Relaxed structures from a DFT study of NH3 adsorbed on Si-terminated C54-TiSi2(111)

They can include metastable forms and reference structures, such as a clean host or a free molecule. Learned potentials proposed many of the starting structures, and made any amorphous part.

A slab (H3NSi48Ti24), relaxed in rev-vdW-DF2 with the first 30 atoms held:
76
Lattice="11.8869 0 0 -3.2621 11.4608 0 0 0 22.5" pbc="T T F"
Si 0.07 2.651 6
Si 6.014 2.651 6
Si 2.945 6.471 6
Si 8.889 6.471 6
Si -0.123 10.292 6
Si 5.82 10.292 6
Si 3.042 1.896 6.934
Si 8.986 1.896 6.934
Si -0.026 5.716 6.934
Si 5.917 5.716 6.934
Si 2.849 9.536 6.934
Si 8.792 9.536 6.934
Ti 5.072 0.384 7.256
Ti 11.016 0.384 7.256
Ti 2.004 4.204 7.256
Ti 7.947 4.204 7.256
Ti -1.065 8.024 7.256
Ti 4.879 8.024 7.256
Ti -0.968 3.448 8.19
Ti 4.975 3.448 8.19
Ti 1.907 7.269 8.19
Ti 7.85 7.269 8.19
Ti -1.162 11.089 8.19
Ti 4.782 11.089 8.19
Si 1.062 1.936 8.512
Si 7.005 1.936 8.512
Si 3.937 5.757 8.512
Si 9.88 5.757 8.512
Si 0.868 9.577 8.512
Si 6.812 9.577 8.512
Si 3.988 1.219 9.458
Si 9.942 1.214 9.453
Si 0.906 5.048 9.452
Si 6.87 5.035 9.454
Si 3.803 8.85 9.456
Si -2.142 8.852 9.455
Si 2.892 3.478 9.742
Si 8.866 3.46 9.739
Si -0.15 7.284 9.742
Si 5.799 7.275 9.723
Si 2.721 11.092 9.733
Si 8.666 11.087 9.723
Si -0.045 2.712 10.503
Si 5.923 2.722 10.548
Si 2.818 6.507 10.518
Si 8.776 6.519 10.542
Si -0.249 10.337 10.546
Si 5.7 10.337 10.538
Ti 1.981 1.181 11.126
Ti 7.935 1.174 11.112
Ti 4.87 5.019 11.131
Ti 1.798 8.821 11.13
Ti 7.742 8.821 11.115
Ti -1.074 4.994 11.152
Ti 4.939 0.43 11.905
Ti 10.852 0.434 11.88
Ti 7.787 4.273 11.898
Ti -1.228 8.093 11.899
Ti 4.771 8.12 11.874
Si 3.872 2.727 12.118
Ti 1.889 4.257 12.076
Si 9.695 2.731 12.273
Si 0.714 6.586 12.276
Si 6.68 6.576 12.268
Si -2.333 10.392 12.254
Si 3.622 10.386 12.257
Si 0.12 2.563 12.827
Si 3.031 6.609 12.847
Si 6.182 2.563 12.916
Si 9.01 6.427 12.904
Si 0.006 10.244 12.905
Si 5.961 10.248 12.904
N 2.248 4.069 14.412
H 2.236 3.096 14.735
H 3.14 4.482 14.708
H 1.503 4.565 14.911

A slab (H3NSi48Ti24), relaxed in rev-vdW-DF2 with the first 30 atoms held:
76
Lattice="11.8869 0 0 -3.2621 11.4608 0 0 0 22.5" pbc="T T F"
Si 0.07 2.651 6
Si 6.014 2.651 6
Si 2.945 6.471 6
Si 8.889 6.471 6
Si -0.123 10.292 6
Si 5.82 10.292 6
Si 3.042 1.896 6.934
Si 8.986 1.896 6.934
Si -0.026 5.716 6.934
Si 5.917 5.716 6.934
Si 2.849 9.536 6.934
Si 8.792 9.536 6.934
Ti 5.072 0.384 7.256
Ti 11.016 0.384 7.256
Ti 2.004 4.204 7.256
Ti 7.947 4.204 7.256
Ti -1.065 8.024 7.256
Ti 4.879 8.024 7.256
Ti -0.968 3.448 8.19
Ti 4.975 3.448 8.19
Ti 1.907 7.269 8.19
Ti 7.85 7.269 8.19
Ti -1.162 11.089 8.19
Ti 4.782 11.089 8.19
Si 1.062 1.936 8.512
Si 7.005 1.936 8.512
Si 3.937 5.757 8.512
Si 9.88 5.757 8.512
Si 0.868 9.577 8.512
Si 6.812 9.577 8.512
Si 6.865 5.035 9.45
Si 3.992 1.211 9.456
Si 9.942 1.212 9.471
Si 0.921 5.029 9.466
Si -2.14 8.849 9.459
Si 3.8 8.854 9.457
Si 2.924 3.456 9.733
Si 8.863 3.456 9.74
Si -0.148 7.275 9.742
Si 5.794 7.275 9.737
Si 2.725 11.095 9.736
Si 8.673 11.088 9.733
Si -0.035 2.694 10.491
Si 5.893 2.701 10.541
Si 2.826 6.524 10.538
Si 8.77 6.515 10.54
Si -0.243 10.342 10.54
Si 5.7 10.346 10.545
Ti 1.99 1.181 11.131
Ti 7.94 1.194 11.136
Ti 4.865 5.005 11.121
Ti 1.8 8.827 11.133
Ti 7.74 8.82 11.122
Ti -1.094 4.973 11.177
Ti 4.922 0.456 11.9
Ti 10.872 0.456 11.885
Ti 1.869 4.284 11.891
Ti 7.779 4.284 11.862
Ti -1.218 8.087 11.903
Ti 4.727 8.102 11.898
Si 3.804 2.756 12.257
Si 0.729 6.57 12.263
Si 6.667 6.579 12.266
Si -2.339 10.388 12.262
Si 3.614 10.404 12.266
Si 9.638 2.684 12.566
Si 0.165 2.635 12.818
Si 6.138 2.622 12.899
Si 3.073 6.44 12.897
Si 9.004 6.429 12.901
Si -0.002 10.251 12.899
Si 5.956 10.26 12.906
N 9.313 2.577 14.604
H 8.317 2.772 14.78
H 9.532 1.629 14.939
H 9.881 3.254 15.126

A slab (H3NSi48Ti24), relaxed in rev-vdW-DF2 with the first 30 atoms held:
76
Lattice="11.8869 0 0 -3.2621 11.4608 0 0 0 22.5" pbc="T T F"
Si 0.07 2.651 6
Si 6.014 2.651 6
Si 2.945 6.471 6
Si 8.889 6.471 6
Si -0.123 10.292 6
Si 5.82 10.292 6
Si 3.042 1.896 6.934
Si 8.986 1.896 6.934
Si -0.026 5.716 6.934
Si 5.917 5.716 6.934
Si 2.849 9.536 6.934
Si 8.792 9.536 6.934
Ti 5.072 0.384 7.256
Ti 11.016 0.384 7.256
Ti 2.004 4.204 7.256
Ti 7.947 4.204 7.256
Ti -1.065 8.024 7.256
Ti 4.879 8.024 7.256
Ti -0.968 3.448 8.19
Ti 4.975 3.448 8.19
Ti 1.907 7.269 8.19
Ti 7.85 7.269 8.19
Ti -1.162 11.089 8.19
Ti 4.782 11.089 8.19
Si 1.062 1.936 8.512
Si 7.005 1.936 8.512
Si 3.937 5.757 8.512
Si 9.88 5.757 8.512
Si 0.868 9.577 8.512
Si 6.812 9.577 8.512
Si 3.999 1.203 9.454
Si 9.947 1.211 9.46
Si 0.933 5.027 9.463
Si 6.871 5.028 9.455
Si -2.137 8.847 9.461
Si 3.807 8.851 9.457
Si 8.86 3.449 9.739
Si 2.925 3.45 9.728
Si -0.146 7.269 9.738
Si 5.797 7.275 9.729
Si 2.728 11.09 9.725
Si 8.675 11.09 9.739
Si -0.043 2.695 10.539
Si 2.829 6.527 10.538
Si 8.772 6.52 10.542
Si -0.244 10.341 10.546
Si 5.707 10.347 10.547
Si 5.869 2.719 10.558
Ti 2.008 1.19 11.141
Ti 7.927 1.186 11.112
Ti -1.071 4.995 11.132
Ti 4.862 5.016 11.095
Ti 1.8 8.82 11.125
Ti 7.746 8.822 11.128
Ti 4.941 0.439 11.88
Ti 10.873 0.447 11.902
Ti 1.899 4.247 11.906
Ti 7.766 4.236 11.912
Ti -1.206 8.08 11.907
Ti 4.738 8.088 11.9
Si 9.746 2.747 12.274
Si 3.941 2.76 12.284
Si 0.754 6.553 12.253
Si 6.689 6.563 12.252
Si -2.317 10.392 12.266
Si 3.625 10.385 12.253
Si 0.204 2.614 12.896
Si 3.093 6.416 12.899
Si 9.022 6.392 12.899
Si 0.025 10.247 12.908
Si 5.968 10.227 12.912
Si 6.284 2.442 13.008
H 7.649 1.152 14.771
N 6.792 1.706 14.913
H 6.067 1.078 15.28
H 6.986 2.442 15.601

A slab (H3NSi48Ti24), relaxed in rev-vdW-DF2 with the first 30 atoms held:
76
Lattice="11.8869 0 0 -3.2621 11.4608 0 0 0 22.5" pbc="T T F"
Si 0.07 2.651 6
Si 6.014 2.651 6
Si 2.945 6.471 6
Si 8.889 6.471 6
Si -0.123 10.292 6
Si 5.82 10.292 6
Si 3.042 1.896 6.934
Si 8.986 1.896 6.934
Si -0.026 5.716 6.934
Si 5.917 5.716 6.934
Si 2.849 9.536 6.934
Si 8.792 9.536 6.934
Ti 5.072 0.384 7.256
Ti 11.016 0.384 7.256
Ti 2.004 4.204 7.256
Ti 7.947 4.204 7.256
Ti -1.065 8.024 7.256
Ti 4.879 8.024 7.256
Ti -0.968 3.448 8.19
Ti 4.975 3.448 8.19
Ti 1.907 7.269 8.19
Ti 7.85 7.269 8.19
Ti -1.162 11.089 8.19
Ti 4.782 11.089 8.19
Si 1.062 1.936 8.512
Si 7.005 1.936 8.512
Si 3.937 5.757 8.512
Si 9.88 5.757 8.512
Si 0.868 9.577 8.512
Si 6.812 9.577 8.512
Si 4.004 1.211 9.46
Si 9.943 1.203 9.454
Si 0.928 5.028 9.455
Si 6.876 5.027 9.463
Si 3.806 8.847 9.461
Si -2.137 8.851 9.457
Si 2.916 3.449 9.739
Si 8.868 3.45 9.728
Si -0.146 7.275 9.729
Si 5.797 7.269 9.738
Si 2.732 11.09 9.739
Si 8.672 11.09 9.725
Si 5.901 2.695 10.539
Si 2.828 6.52 10.542
Si 8.772 6.527 10.538
Si -0.237 10.347 10.547
Si 5.7 10.341 10.546
Si -0.074 2.719 10.558
Ti 1.984 1.186 11.112
Ti 7.951 1.19 11.141
Ti -1.082 5.016 11.095
Ti 4.872 4.995 11.132
Ti 1.802 8.822 11.128
Ti 7.743 8.82 11.125
Ti 4.93 0.447 11.902
Ti 10.885 0.439 11.881
Ti 1.823 4.236 11.912
Ti 7.842 4.248 11.906
Ti -1.205 8.088 11.9
Ti 4.737 8.08 11.907
Si 3.803 2.747 12.274
Si 9.884 2.76 12.284
Si 0.745 6.563 12.252
Si 6.697 6.553 12.253
Si -2.319 10.385 12.253
Si 3.627 10.392 12.266
Si 6.147 2.614 12.896
Si 3.079 6.392 12.899
Si 9.037 6.416 12.899
Si 0.025 10.227 12.912
Si 5.969 10.247 12.908
Si 0.341 2.442 13.008
H 1.705 1.147 14.768
N 0.853 1.707 14.913
H 0.126 1.086 15.284
H 1.056 2.445 15.597
